Relaxed crystal structures

TiNi3 (P63/mmc), relaxed in r2SCAN+rVV10:
{"group": "P6_3/mmc", "cell": {"a": 5.037, "c": 8.211}, "sites": [["Ti", "2a", 0, 0, 0], ["Ti", "2c", "1/3", "2/3", 0.25], ["Ni", "6g", 0.5, 0, 0], ["Ni", "6h", 0.8278, 0.6556, 0.25]]}

LaNi3 (R-3m), relaxed in r2SCAN+rVV10:
{"group": "R-3m", "cell": {"a": 4.991, "c": 24.719}, "sites": [["La", "3a", 0, 0, 0], ["La", "6c", 0, 0, 0.138], ["Ni", "3b", 0, 0, 0.5], ["Ni", "6c", 0, 0, 0.3325], ["Ni", "18h", 0.4993, 0.5007, 0.0802]]}

ThNi3 (R-3m), relaxed in r2SCAN+rVV10:
{"group": "R-3m", "cell": {"a": 4.947, "c": 24.873}, "sites": [["Th", "3a", 0, 0, 0], ["Th", "6c", 0, 0, 0.1368], ["Ni", "3b", 0, 0, 0.5], ["Ni", "6c", 0, 0, 0.3331], ["Ni", "18h", 0.5003, 0.4997, 0.0815]]}

CeNi3 (R-3m), relaxed in r2SCAN+rVV10:
{"group": "R-3m", "cell": {"a": 4.872, "c": 24.47}, "sites": [["Ce", "3a", 0, 0, 0], ["Ce", "6c", 0, 0, 0.1385], ["Ni", "3b", 0, 0, 0.5], ["Ni", "6c", 0, 0, 0.333], ["Ni", "18h", 0.4999, 0.5001, 0.082]]}

ThNi3 (P63/mmc), relaxed in r2SCAN+rVV10:
{"group": "P6_3/mmc", "cell": {"a": 5.552, "c": 4.5}, "sites": [["Th", "2c", "1/3", "2/3", 0.25], ["Ni", "6h", 0.8533, 0.7066, 0.25]]}

ThNi3 (Cmcm), relaxed in r2SCAN+rVV10:
{"group": "Cmcm", "cell": {"a": 3.939, "b": 9.376, "c": 6.618}, "sites": [["Th", "4c", 0, 0.0758, 0.25], ["Ni", "4c", 0, 0.79, 0.25], ["Ni", "8f", 0, 0.3581, 0.0589]]}

Ni3P (Pnma), relaxed in r2SCAN+rVV10:
{"group": "Pnma", "cell": {"a": 6.123, "b": 6.589, "c": 4.263}, "sites": [["P", "4c", 0.8791, 0.25, 0.4278], ["Ni", "4c", 0.0284, 0.25, 0.9057], ["Ni", "8d", 0.1742, 0.0599, 0.3844]]}

CeNi3 (P63/mmc), relaxed in r2SCAN+rVV10:
{"group": "P6_3/mmc", "cell": {"a": 5.343, "c": 4.533}, "sites": [["Ce", "2c", "1/3", "2/3", 0.25], ["Ni", "6h", 0.8466, 0.6932, 0.25]]}

CeNi3 (Pm-3m), relaxed in r2SCAN+rVV10:
{"group": "Pm-3m", "cell": {"a": 3.824}, "sites": [["Ce", "1a", 0, 0, 0], ["Ni", "3c", 0, 0.5, 0.5]]}

ThNi3 (Pmma), relaxed in r2SCAN+rVV10:
{"group": "Pmma", "cell": {"a": 4.884, "b": 3.904, "c": 6.376}, "sites": [["Th", "2f", 0.25, 0.5, 0.3099], ["Ni", "2a", 0, 0, 0], ["Ni", "2f", 0.25, 0.5, 0.8793], ["Ni", "2e", 0.25, 0, 0.652]]}

LaNi3 (Pmma), relaxed in r2SCAN+rVV10:
{"group": "Pmma", "cell": {"a": 4.876, "b": 3.932, "c": 6.565}, "sites": [["La", "2f", 0.25, 0.5, 0.321], ["Ni", "2a", 0, 0, 0], ["Ni", "2f", 0.25, 0.5, 0.8903], ["Ni", "2e", 0.25, 0, 0.6773]]}

CeNi3 (Pmma), relaxed in r2SCAN+rVV10:
{"group": "Pmma", "cell": {"a": 4.789, "b": 3.925, "c": 6.121}, "sites": [["Ce", "2f", 0.25, 0.5, 0.3202], ["Ni", "2a", 0, 0, 0], ["Ni", "2f", 0.25, 0.5, 0.8792], ["Ni", "2e", 0.25, 0, 0.6449]]}

ThNi3 (Immm), relaxed in r2SCAN+rVV10:
{"group": "Immm", "cell": {"a": 5.058, "b": 3.948, "c": 18.298}, "sites": [["Th", "2a", 0, 0, 0], ["Th", "4j", 0.5, 0, 0.2147], ["Ni", "2c", 0.5, 0.5, 0], ["Ni", "4j", 0.5, 0, 0.0717], ["Ni", "4i", 0, 0, 0.1568], ["Ni", "8m", 0.2515, 0, 0.3837]]}

ThNi3 (Cmcm), relaxed in r2SCAN+rVV10:
{"group": "Cmcm", "cell": {"a": 3.873, "b": 16.659, "c": 3.853}, "sites": [["Th", "4c", 0, 0.3327, 0.25], ["Ni", "4c", 0, 0.1395, 0.25], ["Ni", "4c", 0, 0.5459, 0.25], ["Ni", "4c", 0, 0.9581, 0.25]]}

CeNi3 (Immm), relaxed in r2SCAN:
{"group": "Immm", "cell": {"a": 4.947, "b": 3.972, "c": 18.065}, "sites": [["Ce", "2a", 0, 0, 0], ["Ce", "4j", 0.5, 0, 0.2162], ["Ni", "2c", 0.5, 0.5, 0], ["Ni", "4j", 0.5, 0, 0.0742], ["Ni", "4i", 0, 0, 0.1554], ["Ni", "8m", 0.2519, 0, 0.3823]]}
